Relaxed structures from a DFT study of interstitial H in amorphous In-Ga-Zn oxide (In:Ga:Zn = 10:1:1)

They can include metastable forms and reference structures, such as a clean host or a free molecule. Learned potentials proposed many of the starting structures, and made any amorphous part.

A periodic cell (Ga6HIn60O105Zn6, charge +1), relaxed in HSE06:
178
Lattice="13.3636 0 0 0 13.3636 0 0 0 13.3636" pbc="T T T"
O 0.408 1.887 0.01
In 4.179 12.643 0.038
In 4.202 3.308 0.198
In 10.563 3.751 0.212
O 3.475 8.133 0.263
In 6.214 9.941 0.253
In 8.235 6.772 0.394
O 0.899 6.152 0.559
In 7.494 3.102 0.834
O 2.224 13.049 0.841
O 11.072 1.679 0.967
O 4.245 5.487 0.959
O 1.472 9.833 0.98
O 12.485 4.192 1.067
Zn 8.331 12.462 1.25
O 7.23 5.121 1.292
O 6.591 8.121 1.299
O 4.533 10.69 1.312
O 2.523 3.076 1.372
In 2.661 6.765 1.6
In 12.926 9.414 1.596
O 10.035 9.823 1.55
O 7.832 0.992 1.723
O 5.658 2.864 1.837
O 7.359 10.887 1.781
O 4.591 0.154 1.891
In 12.875 2.269 1.962
O 10.115 12.787 2.044
O 9.366 3.491 2.103
In 2.667 1.176 2.315
O 12.29 7.641 2.265
In 13.032 5.719 2.543
O 8.893 7.088 2.466
In 2.883 9.952 2.459
Zn 5.067 4.59 2.616
In 9.754 1.401 2.748
In 8.257 9.11 2.66
In 6.125 0.979 2.908
O 12.571 10.94 2.926
Zn 5.593 7.702 2.959
O 3.715 8.064 3.088
In 10.547 11.091 3.148
In 5.59 11.158 3.08
O 0.743 1.139 3.195
In 7.952 5.371 3.195
O 1.605 6.329 3.322
Zn 10.693 7.492 3.331
O 0.387 3.867 3.473
O 11.554 2.192 3.767
O 11.32 5.723 3.822
O 5.951 5.926 3.755
O 1.5 9.339 3.928
O 6.453 9.325 3.902
O 3.623 11.345 3.856
O 3.974 3.75 4.065
O 9.878 9.107 4.123
O 6.604 12.54 4.101
In 10.571 3.94 4.33
O 3.337 1.033 4.363
In 2.158 4.614 4.356
O 8.531 4.147 4.681
In 0.239 10.716 4.657
O 9.067 1.157 4.812
O 6.04 1.609 4.849
In 0.142 2.29 4.878
In 2.6 7.925 5.005
Ga 3.032 12.687 4.95
O 10.203 11.575 5.103
Ga 4.419 2.434 5.289
O 1.271 12.287 5.48
O 3.194 6.002 5.713
In 7.607 2.644 5.759
In 5.321 5.7 5.868
Ga 9.57 13.081 5.883
In 6.247 9.08 5.985
O 1.322 3.752 6.106
O 12.425 9.897 6.079
In 6.231 12.749 6.102
O 6.747 7.127 6.175
In 10.275 9.639 6.153
O 5.776 3.701 6.295
O 11.348 3.754 6.264
O 0.973 7.458 6.336
O 4.076 8.94 6.268
O 4.068 12.49 6.471
O 0.004 1.382 6.76
O 8.313 9.182 6.9
O 8.146 12.565 6.949
O 3.615 2.232 6.975
O 11.174 7.632 6.978
Ga 12.893 8.342 6.969
O 6.063 10.801 7.177
O 10.755 0.035 7.28
In 11.243 1.987 7.259
O 9.041 5.487 7.343
O 8.779 2.36 7.446
In 11.186 5.567 7.41
In 1.645 5.701 7.354
In 0.675 12.654 7.418
O 6.138 0.857 7.611
In 3.888 10.583 7.6
In 1.604 2.511 7.852
In 8.074 7.21 7.859
O 5.022 5.689 7.983
In 4.176 0.481 8.201
In 4.676 3.665 8.238
O 13.139 5.229 8.209
O 10.302 10.402 8.223
In 8.078 10.821 8.233
O 1.845 10.865 8.213
O 2.07 0.396 8.514
In 7.933 0.842 8.725
O 2.597 4.283 8.725
In 8.686 3.991 8.814
O 13.026 8.763 8.755
O 2.39 6.99 8.929
In 4.524 7.356 9.039
O 6.52 7.896 9.094
O 12.932 12.566 9.144
O 11.71 2.23 9.217
In 10.936 12.167 9.242
O 4.199 12.045 9.34
O 10.705 4.838 9.375
O 3.837 9.323 9.432
O 6.33 3.424 9.528
In 1.585 8.909 9.471
O 8.937 12.51 9.536
In 11.112 8.871 9.578
O 4.05 2.002 9.699
O 9.253 7.89 9.691
O 0.817 2.532 9.888
In 12.642 4.123 9.966
O 8.873 2.293 10.117
O 8.132 5.456 10.13
In 2.17 12.017 10.088
Zn 13.064 0.883 10.165
O 7.212 10.504 10.164
O 6.775 0.361 10.457
In 2.38 5.525 10.547
Ga 10.576 2.099 10.705
In 5.097 10.679 10.682
In 6.312 5.004 10.909
O 4.424 6.113 10.928
In 9.975 6.098 10.894
In 7.467 8.385 10.857
O 11.055 10.555 10.94
In 5.682 1.913 11.025
O 11.634 7.33 10.999
O 1.106 10.429 10.972
In 2.484 1.972 11.07
O 11.213 0.42 11.16
O 1.377 0.184 11.322
In 7.848 12.217 11.334
O 0.451 5.179 11.395
O 1.643 7.829 11.404
O 11.402 3.426 11.661
H 8.572 2.639 11.821
Zn 12.811 10.799 11.835
O 5.592 8.976 11.879
O 3.436 11.257 11.922
O 2.733 3.856 12.002
O 6.853 6.603 12.155
In 13.231 7.145 12.261
O 4.131 1.306 12.423
O 6.012 3.478 12.405
In 2.372 9.515 12.509
O 6.102 11.776 12.502
O 8.577 8.687 12.627
O 8.858 2.537 12.752
In 10.228 9.878 12.848
O 9.804 5.654 12.927
In 4.979 7.028 12.863
O 9.267 12.015 12.851
O 12.315 9.178 12.992
Ga 0.832 0.097 13.132
O 12.759 12.288 13.136
In 10.956 13.312 13.228
In 0.965 4.014 13.261

A periodic cell (Ga6In60O105Zn6), relaxed in r2SCAN:
177
Lattice="13.3636 0 0 0 13.3636 0 0 0 13.3636" pbc="T T T"
O 0.41 1.893 0.032
In 4.194 12.633 0.03
In 4.204 3.293 0.164
In 6.302 9.913 0.209
In 10.566 3.816 0.293
O 3.462 8.121 0.267
In 8.215 6.795 0.384
In 7.532 3.025 0.586
O 0.907 6.159 0.569
O 4.277 5.463 0.934
O 2.239 13.055 0.865
O 1.456 9.849 0.952
O 11.133 1.693 1.084
O 12.501 4.216 1.109
O 7.292 5.032 1.178
O 6.547 8.053 1.264
O 4.55 10.646 1.265
Zn 8.329 12.452 1.257
O 2.539 3.082 1.394
In 2.683 6.729 1.602
In 12.905 9.412 1.584
O 10.068 9.781 1.555
O 7.889 1.004 1.665
O 5.715 2.83 1.749
O 7.385 10.863 1.779
O 4.644 0.067 1.921
In 12.927 2.286 2.024
O 10.115 12.772 2.05
In 2.69 1.176 2.34
O 9.474 3.59 2.261
O 12.263 7.63 2.259
In 2.898 9.915 2.42
O 8.885 7.059 2.468
Zn 5.117 4.535 2.565
In 13.043 5.731 2.584
In 8.258 9.086 2.689
In 9.786 1.411 2.77
In 6.184 0.992 2.866
O 12.584 10.959 2.913
Zn 5.62 7.655 2.963
In 5.574 11.195 3.029
In 8.012 5.232 3.099
O 3.744 8.032 3.088
In 10.55 11.07 3.152
O 0.782 1.148 3.274
O 1.63 6.323 3.348
Zn 10.681 7.461 3.354
O 0.385 3.87 3.497
O 5.995 5.864 3.695
O 11.572 2.168 3.839
O 11.367 5.756 3.943
O 1.495 9.308 3.892
O 6.432 9.314 3.879
O 3.608 11.318 3.853
O 4.009 3.699 4.012
O 9.886 9.085 4.13
O 6.679 12.516 4.06
In 2.192 4.567 4.342
O 3.379 1.008 4.361
In 10.564 3.942 4.354
In 0.267 10.721 4.644
O 9.043 1.117 4.786
O 6.049 1.57 4.826
O 8.514 4.171 4.751
Ga 3.021 12.673 4.946
In 0.083 2.319 4.96
In 2.602 7.888 4.983
O 10.207 11.562 5.108
Ga 4.433 2.409 5.283
O 1.264 12.305 5.495
In 7.606 2.615 5.749
O 3.221 5.963 5.704
In 5.361 5.676 5.82
Ga 9.6 13.082 5.885
In 6.247 9.076 5.978
O 1.331 3.75 6.12
O 6.775 7.117 6.121
O 12.438 9.903 6.068
In 6.247 12.755 6.056
In 10.28 9.626 6.16
O 5.762 3.669 6.271
O 11.421 3.72 6.27
O 0.957 7.43 6.299
O 4.069 8.899 6.299
O 4.079 12.487 6.452
O 13.345 1.385 6.845
O 8.31 9.172 6.889
O 3.595 2.22 6.958
O 11.167 7.652 6.997
Ga 12.902 8.343 6.953
O 8.162 12.575 6.951
O 6.064 10.814 7.162
O 10.811 0 7.273
O 9.046 5.468 7.272
In 1.63 5.676 7.338
In 11.194 2.003 7.389
O 8.851 2.329 7.379
In 11.198 5.564 7.368
In 0.619 12.681 7.443
O 6.147 0.894 7.554
In 3.87 10.593 7.589
In 1.587 2.5 7.894
In 8.068 7.173 7.855
O 5.08 5.69 7.964
In 4.188 0.481 8.189
In 4.651 3.67 8.214
O 13.134 5.222 8.225
O 10.308 10.399 8.212
In 8.07 10.807 8.231
O 1.805 10.874 8.195
O 2.075 0.39 8.526
In 7.944 0.816 8.683
O 2.593 4.281 8.737
O 13.031 8.771 8.736
In 8.685 3.973 8.77
O 2.385 6.994 8.883
In 4.511 7.375 8.973
O 6.501 7.968 9.021
In 10.941 12.167 9.238
O 12.935 12.608 9.242
O 10.669 4.86 9.327
O 4.175 12.043 9.315
O 11.557 2.235 9.37
O 3.813 9.335 9.427
O 6.328 3.426 9.464
In 1.587 8.916 9.454
O 8.948 12.494 9.539
In 11.112 8.864 9.563
O 4.047 2.006 9.691
O 9.236 7.915 9.704
O 0.771 2.522 9.916
O 8.764 2.268 10.015
In 12.573 4.094 9.983
O 8.106 5.523 10.016
In 2.119 12.044 10.082
O 7.201 10.515 10.164
Zn 12.884 0.964 10.276
O 6.693 0.266 10.368
In 2.358 5.562 10.554
In 5.088 10.708 10.671
In 6.304 5.022 10.833
In 7.44 8.396 10.823
O 4.422 6.134 10.899
In 9.966 6.071 10.889
O 11.053 10.569 10.931
In 5.733 1.906 10.966
O 11.635 7.317 10.959
O 1.086 10.416 10.972
In 2.472 1.959 11.067
Ga 10.256 2.211 11.057
O 11.114 0.542 11.306
In 7.861 12.232 11.336
O 1.349 0.191 11.353
O 0.429 5.178 11.398
O 1.649 7.795 11.381
O 11.355 3.584 11.692
Zn 12.802 10.813 11.842
O 5.548 8.974 11.851
O 3.416 11.279 11.904
O 2.731 3.858 11.995
O 6.875 6.611 12.1
O 6.019 3.483 12.337
In 13.21 7.144 12.266
O 4.161 1.299 12.413
In 2.382 9.505 12.487
O 6.113 11.782 12.508
O 9.106 2.533 12.733
O 8.441 8.827 12.664
In 10.2 9.907 12.841
In 4.995 7.036 12.855
O 9.261 11.997 12.873
O 9.844 5.766 12.952
O 12.3 9.167 12.968
Ga 0.83 0.094 13.158
In 0.942 4.022 13.246
O 12.757 12.277 13.164
In 10.949 13.337 13.317

A periodic cell (Ga6HIn60O105Zn6, charge -1), relaxed in r2SCAN:
178
Lattice="13.3636 0 0 0 13.3636 0 0 0 13.3636" pbc="T T T"
O 0.371 1.808 0.05
In 4.174 3.334 0.131
In 6.355 10.056 0.142
In 10.6 3.673 0.338
O 3.376 8.155 0.285
In 8.27 6.572 0.424
O 0.888 6.121 0.566
In 7.421 3.043 0.65
O 2.229 13.021 0.826
O 4.251 5.487 0.944
O 1.42 9.934 0.914
O 11.044 1.665 1.033
O 12.537 4.127 1.122
O 6.718 8.194 1.246
O 4.546 10.653 1.217
Zn 8.268 12.611 1.204
O 2.505 3.076 1.364
O 7.224 4.983 1.376
O 10.012 9.771 1.441
In 2.652 6.711 1.599
In 12.906 9.406 1.568
O 5.593 2.837 1.75
O 7.85 1.15 1.812
O 7.376 11.012 1.781
O 4.635 0.067 1.872
In 12.901 2.2 2.017
O 10.077 12.779 2.058
O 12.262 7.622 2.23
In 2.706 1.158 2.277
O 9.549 3.569 2.39
In 2.906 9.909 2.351
Zn 5.162 4.607 2.549
O 8.886 7.019 2.498
In 13.027 5.703 2.552
In 8.238 9.1 2.575
In 9.761 1.391 2.839
In 6.094 1.036 2.909
Zn 5.634 7.705 2.862
O 12.529 10.957 2.873
O 3.745 8.023 3.043
In 5.56 11.247 2.971
In 10.489 11.053 3.088
O 0.81 1.08 3.233
In 8.032 5.259 3.251
O 1.595 6.315 3.334
Zn 10.675 7.451 3.31
O 0.399 3.825 3.485
O 5.996 5.951 3.733
O 11.614 2.106 3.844
O 1.466 9.302 3.798
O 6.425 9.348 3.809
O 3.583 11.338 3.792
O 11.394 5.759 3.926
O 4.056 3.772 4.048
O 9.859 9.098 4.054
O 6.604 12.573 4.062
O 3.418 1.039 4.314
In 10.612 3.931 4.331
In 2.186 4.558 4.317
In 0.247 10.711 4.582
O 9.104 1.169 4.9
O 6.087 1.646 4.858
In 0.155 2.252 4.916
O 8.572 4.216 4.884
In 2.557 7.889 4.925
Ga 3.022 12.695 4.89
O 10.181 11.552 5.071
Ga 4.456 2.451 5.3
O 1.256 12.297 5.425
O 3.157 5.974 5.66
In 5.279 5.689 5.808
In 7.627 2.664 5.87
In 6.198 9.101 5.865
O 12.397 9.813 5.942
Ga 9.595 13.045 5.901
O 1.335 3.719 6.098
In 10.247 9.613 6.099
In 6.212 12.781 6.051
O 4.017 8.946 6.168
O 5.769 3.709 6.316
O 11.354 3.747 6.287
O 6.643 7.155 6.267
O 0.927 7.393 6.251
O 4.035 12.523 6.425
O 13.338 1.356 6.8
O 8.264 9.159 6.826
Ga 12.851 8.279 6.873
O 8.132 12.571 6.935
O 3.598 2.224 6.955
O 11.113 7.593 6.978
O 6.019 10.815 7.053
In 11.146 1.97 7.269
In 1.616 5.658 7.322
O 10.786 13.331 7.303
In 0.644 12.658 7.377
O 8.84 2.33 7.529
O 8.945 5.409 7.523
In 11.121 5.523 7.486
In 3.852 10.588 7.518
O 6.144 0.911 7.55
In 1.57 2.496 7.874
O 4.845 5.697 7.896
In 8.024 7.208 7.877
O 10.312 10.39 8.139
O 1.796 10.834 8.13
In 4.188 0.481 8.195
In 4.648 3.672 8.238
O 13.122 5.169 8.224
In 8.067 10.799 8.163
O 2.059 0.4 8.505
O 13.002 8.766 8.637
In 7.931 0.738 8.716
O 2.546 4.248 8.746
O 2.33 6.966 8.878
In 8.688 3.918 9.03
In 4.492 7.329 9.049
O 11.636 2.195 9.236
O 12.976 12.51 9.155
O 3.823 9.288 9.34
O 4.113 12.018 9.257
In 10.947 12.11 9.284
In 1.541 8.875 9.396
O 6.371 3.538 9.472
O 10.701 4.854 9.473
O 6.561 7.255 9.473
In 11.083 8.806 9.457
O 8.912 12.379 9.533
O 9.19 7.917 9.557
O 4.104 2.027 9.68
O 0.779 2.49 9.921
O 6.984 10.376 9.882
In 12.572 4.057 10.01
In 2.067 11.988 10.032
Zn 13.042 0.85 10.175
O 8.794 2.087 10.193
O 6.636 0.233 10.33
In 2.287 5.534 10.545
In 5.021 10.694 10.634
Ga 10.502 1.958 10.736
O 8.336 5.054 10.697
In 6.319 5.21 10.794
O 4.313 6.122 10.934
O 11.717 7.294 10.86
In 7.535 8.487 10.948
O 1.006 10.36 10.903
O 11.026 10.479 10.905
In 2.51 1.934 11.04
In 5.803 1.939 10.971
O 11.276 0.296 11.104
In 10.004 6.154 11.106
O 1.358 0.157 11.325
In 7.809 12.104 11.335
O 0.367 5.122 11.436
O 1.632 7.759 11.358
O 11.34 3.229 11.746
Zn 12.74 10.743 11.826
O 3.308 11.25 11.832
O 5.53 8.983 11.854
O 2.682 3.839 11.978
O 5.983 3.517 12.336
O 6.769 6.586 12.297
In 13.204 7.115 12.27
O 9.129 7.81 12.283
O 8.183 10.216 12.294
O 4.138 1.319 12.386
In 2.302 9.501 12.45
O 5.916 11.852 12.381
In 10.158 9.543 12.73
In 4.897 7.108 12.817
O 8.964 12.978 12.819
H 8.815 2.781 12.967
O 12.324 9.08 12.953
Ga 0.812 0.033 13.126
O 12.733 12.22 13.149
O 10.028 5.547 13.176
In 10.943 13.299 13.236
In 0.941 3.955 13.267
In 4.153 12.637 13.32

A periodic cell (Ga6HIn60O105Zn6, charge -1), relaxed in HSE06:
178
Lattice="13.3636 0 0 0 13.3636 0 0 0 13.3636" pbc="T T T"
O 0.372 1.822 0.041
In 4.181 3.315 0.133
In 6.364 10.062 0.15
In 10.608 3.665 0.337
O 3.373 8.143 0.268
In 8.251 6.564 0.431
O 0.892 6.119 0.547
In 7.429 3.04 0.685
O 2.228 13.029 0.801
O 4.239 5.485 0.946
O 1.431 9.905 0.943
O 11.055 1.656 1.019
O 12.546 4.127 1.115
O 4.563 10.652 1.242
Zn 8.291 12.606 1.217
O 2.511 3.053 1.337
O 6.732 8.207 1.262
O 7.238 4.975 1.404
O 10.002 9.779 1.445
In 2.652 6.713 1.589
In 12.91 9.393 1.567
O 4.611 0.115 1.844
O 7.839 1.137 1.831
O 5.597 2.841 1.75
O 7.38 11.006 1.797
In 12.899 2.204 2.005
O 10.085 12.781 2.084
O 12.284 7.616 2.236
In 2.698 1.153 2.268
O 9.566 3.538 2.373
In 2.915 9.912 2.371
In 13.037 5.695 2.548
O 8.883 7.017 2.498
Zn 5.14 4.602 2.559
In 8.249 9.096 2.577
In 9.765 1.388 2.833
In 6.077 1.024 2.906
Zn 5.631 7.708 2.868
O 12.528 10.914 2.893
O 3.738 8.026 3.038
In 5.581 11.201 2.996
In 10.496 11.053 3.094
O 0.807 1.094 3.212
In 8.011 5.288 3.269
O 1.601 6.307 3.314
Zn 10.683 7.447 3.302
O 0.415 3.828 3.483
O 11.624 2.12 3.836
O 5.986 5.95 3.75
O 1.498 9.317 3.839
O 6.444 9.336 3.834
O 3.599 11.344 3.781
O 11.395 5.737 3.889
O 4.025 3.77 4.052
O 9.861 9.099 4.055
O 6.537 12.58 4.083
O 3.406 1.025 4.314
In 10.611 3.927 4.314
In 2.178 4.578 4.335
In 0.243 10.69 4.598
O 6.086 1.68 4.832
O 9.105 1.163 4.885
In 0.166 2.252 4.894
O 8.575 4.208 4.852
In 2.572 7.899 4.942
Ga 3.03 12.681 4.892
O 10.179 11.546 5.074
Ga 4.449 2.449 5.29
O 1.262 12.269 5.433
O 3.161 5.988 5.664
In 7.626 2.668 5.838
In 5.279 5.694 5.832
In 6.204 9.09 5.885
Ga 9.583 13.043 5.893
O 12.397 9.805 5.956
O 1.331 3.727 6.099
In 10.248 9.611 6.102
In 6.206 12.746 6.075
O 4.024 8.96 6.168
O 5.768 3.717 6.316
O 11.31 3.755 6.287
O 6.635 7.156 6.296
O 0.945 7.407 6.276
O 4.028 12.5 6.435
O 13.351 1.361 6.771
O 8.273 9.159 6.841
Ga 12.853 8.275 6.89
O 8.13 12.552 6.929
O 3.606 2.224 6.952
O 11.13 7.578 6.958
O 6.017 10.795 7.063
O 10.756 0.001 7.295
In 11.154 1.981 7.256
In 1.612 5.669 7.335
In 0.667 12.66 7.374
O 8.796 2.34 7.513
O 8.953 5.437 7.524
In 11.117 5.526 7.49
In 3.854 10.575 7.536
O 6.133 0.863 7.562
In 1.577 2.496 7.854
O 4.832 5.695 7.909
In 8.021 7.215 7.905
O 10.318 10.389 8.144
In 4.177 0.471 8.188
In 4.651 3.669 8.231
O 13.117 5.174 8.215
O 1.808 10.836 8.156
In 8.074 10.797 8.17
O 2.059 0.4 8.493
In 7.931 0.75 8.717
O 2.55 4.246 8.73
O 13.002 8.746 8.66
O 2.327 6.96 8.907
In 8.686 3.933 9.001
In 4.495 7.319 9.068
O 12.947 12.526 9.109
O 11.651 2.223 9.213
O 3.826 9.278 9.346
O 4.118 12.016 9.273
In 10.935 12.117 9.262
In 1.539 8.876 9.419
O 6.338 3.534 9.495
O 10.706 4.864 9.479
O 6.552 7.323 9.465
In 11.087 8.819 9.484
O 8.911 12.389 9.526
O 9.197 7.948 9.564
O 4.093 2.012 9.668
O 0.79 2.495 9.895
O 6.99 10.404 9.89
In 12.581 4.071 9.998
In 2.091 11.981 10.042
Zn 13.045 0.854 10.14
O 8.821 2.123 10.154
O 6.683 0.266 10.361
In 2.304 5.496 10.527
O 8.303 5.142 10.59
In 5.027 10.68 10.644
Ga 10.519 1.987 10.709
In 6.309 5.165 10.843
O 4.314 6.108 10.934
O 11.695 7.299 10.9
In 7.54 8.5 10.946
O 1.011 10.383 10.912
O 11.019 10.477 10.915
In 2.507 1.934 11.023
In 5.773 1.93 10.97
O 11.273 0.322 11.081
In 9.989 6.152 11.108
O 1.365 0.161 11.304
In 7.813 12.102 11.335
O 0.393 5.126 11.414
O 1.622 7.801 11.37
O 11.344 3.243 11.74
Zn 12.733 10.747 11.832
O 3.321 11.233 11.844
O 5.555 8.982 11.867
O 2.684 3.824 11.973
O 5.983 3.49 12.346
O 6.744 6.549 12.323
In 13.221 7.114 12.254
O 9.108 7.804 12.297
O 8.184 10.213 12.293
O 4.13 1.314 12.366
O 5.915 11.846 12.384
In 2.292 9.514 12.469
In 10.148 9.529 12.739
In 4.885 7.11 12.8
O 8.988 12.933 12.822
H 8.788 2.758 12.969
O 12.318 9.087 12.965
Ga 0.815 0.052 13.106
O 9.958 5.499 13.145
O 12.729 12.252 13.128
In 10.948 13.321 13.201
In 0.954 3.955 13.264
In 4.156 12.638 13.322

A periodic cell (Ga6HIn60O105Zn6, charge +1), relaxed in r2SCAN:
178
Lattice="13.3636 0 0 0 13.3636 0 0 0 13.3636" pbc="T T T"
O 0.432 1.871 0.025
In 4.276 3.367 0.119
In 6.329 10.012 0.12
O 3.404 8.172 0.248
In 10.682 3.551 0.328
O 0.915 6.131 0.563
In 8.117 6.433 0.623
O 2.281 13.071 0.814
O 4.295 5.541 0.9
O 1.435 9.979 0.872
O 11.132 1.564 0.959
O 12.514 4.183 1.07
O 6.672 8.173 1.229
O 4.539 10.671 1.189
Zn 8.277 12.611 1.183
O 2.589 3.114 1.341
In 7.677 3.269 1.255
O 10.013 9.757 1.45
In 2.674 6.755 1.579
In 12.979 9.399 1.614
O 7.357 11.018 1.716
O 7.922 1.159 1.807
O 5.652 2.866 1.771
O 4.708 0.043 1.869
In 12.954 2.216 1.987
O 7.13 5.15 1.974
O 10.092 12.716 2.026
O 12.252 7.63 2.233
In 2.753 1.199 2.263
O 9.617 3.356 2.295
In 2.853 10.039 2.352
In 8.232 9.177 2.548
Zn 5.183 4.687 2.566
In 13.039 5.723 2.562
O 8.829 7.117 2.644
Zn 5.491 7.904 2.784
In 6.138 1.058 2.906
In 9.874 1.267 2.857
O 12.55 10.991 2.858
In 5.549 11.338 2.92
O 3.63 8.156 3.002
In 10.518 11.027 3.102
O 0.855 1.111 3.221
O 1.616 6.341 3.321
Zn 10.677 7.488 3.331
O 0.428 3.844 3.406
O 11.648 2.151 3.795
O 5.576 6.215 3.806
O 1.409 9.365 3.793
O 6.43 9.412 3.781
O 3.596 11.381 3.805
O 11.362 5.755 3.89
In 7.679 5.941 3.941
O 4.078 3.809 4.048
O 6.664 12.594 4.036
O 9.857 9.137 4.091
In 10.5 3.947 4.223
O 3.47 1.068 4.289
In 2.196 4.564 4.285
In 0.221 10.784 4.604
O 8.479 4.254 4.75
O 9.167 1.208 4.91
O 6.119 1.662 4.866
In 0.152 2.283 4.889
In 2.506 7.907 4.881
Ga 3.033 12.746 4.891
O 10.218 11.597 5.077
Ga 4.484 2.482 5.285
O 1.267 12.357 5.422
O 3.062 5.992 5.685
In 5.151 5.754 5.835
In 6.24 9.05 5.817
In 7.642 2.715 5.86
O 6.929 7.01 5.92
O 12.38 9.851 5.95
Ga 9.617 13.077 5.921
In 6.229 12.809 6.02
O 1.318 3.726 6.057
In 10.248 9.662 6.107
O 11.264 3.762 6.207
O 0.89 7.426 6.226
O 4.101 8.844 6.191
O 5.776 3.776 6.289
O 4.066 12.544 6.413
O 13.332 1.389 6.788
O 3.628 2.26 6.943
Ga 12.831 8.313 6.865
O 8.245 9.123 6.876
O 8.14 12.582 6.923
O 11.086 7.61 7.005
O 6.047 10.792 6.999
In 11.171 1.997 7.242
In 1.592 5.693 7.3
O 10.787 13.359 7.342
In 11.135 5.517 7.408
In 0.668 12.702 7.375
O 6.172 0.926 7.547
O 8.844 2.327 7.522
O 8.931 5.394 7.546
In 3.889 10.596 7.478
In 1.594 2.533 7.841
In 8.058 7.202 7.816
O 4.913 5.772 7.886
O 10.287 10.397 8.149
In 8.049 10.834 8.14
O 1.832 10.859 8.1
In 4.217 0.521 8.189
In 4.698 3.708 8.219
O 13.11 5.163 8.178
O 2.088 0.449 8.496
O 13.015 8.816 8.618
In 7.939 0.739 8.725
O 2.592 4.291 8.708
O 2.33 6.995 8.853
In 8.692 3.888 9.012
In 4.474 7.377 9.039
O 11.649 2.26 9.22
O 4.133 12.049 9.226
O 13.005 12.536 9.157
O 3.853 9.33 9.311
In 10.973 12.138 9.292
O 6.481 3.644 9.41
O 10.691 4.899 9.43
O 6.603 7.228 9.391
In 1.556 8.914 9.373
In 11.118 8.884 9.46
O 8.933 12.378 9.526
O 4.203 2.091 9.675
O 9.209 7.884 9.694
O 0.812 2.538 9.897
O 7.003 10.408 9.888
In 12.599 4.097 9.979
In 2.086 12.023 10.014
Zn 13.095 0.886 10.159
O 8.805 2.114 10.217
O 6.683 0.239 10.366
In 2.316 5.551 10.521
In 5.02 10.748 10.611
Ga 10.532 1.982 10.711
In 6.304 5.219 10.8
O 11.79 7.356 10.829
O 8.427 4.945 10.885
O 4.352 6.17 10.896
In 10.046 6.28 10.915
In 7.435 8.482 10.887
O 1.044 10.382 10.891
O 11.036 10.464 10.949
In 2.575 1.986 11.01
In 5.881 1.959 11.019
O 11.31 0.338 11.087
O 1.412 0.216 11.302
O 1.692 7.784 11.329
In 7.856 12.011 11.311
O 0.387 5.151 11.417
O 11.267 3.353 11.7
H 8.554 4.507 11.846
O 5.479 8.991 11.798
Zn 12.769 10.717 11.837
O 3.338 11.311 11.82
O 2.733 3.883 11.956
O 6.87 6.677 12.246
O 5.987 3.629 12.258
In 13.285 7.147 12.252
O 8.251 9.865 12.279
O 4.202 1.34 12.379
In 2.36 9.536 12.43
O 5.994 11.8 12.362
In 4.92 7.114 12.793
O 9.657 7.217 12.789
In 10.229 9.259 12.793
O 9.012 12.824 12.793
O 12.392 9.053 12.981
Ga 0.868 0.081 13.101
O 12.819 12.232 13.106
O 8.815 4.357 13.224
In 10.984 13.185 13.197
In 1.017 3.994 13.267
In 4.206 12.669 13.3
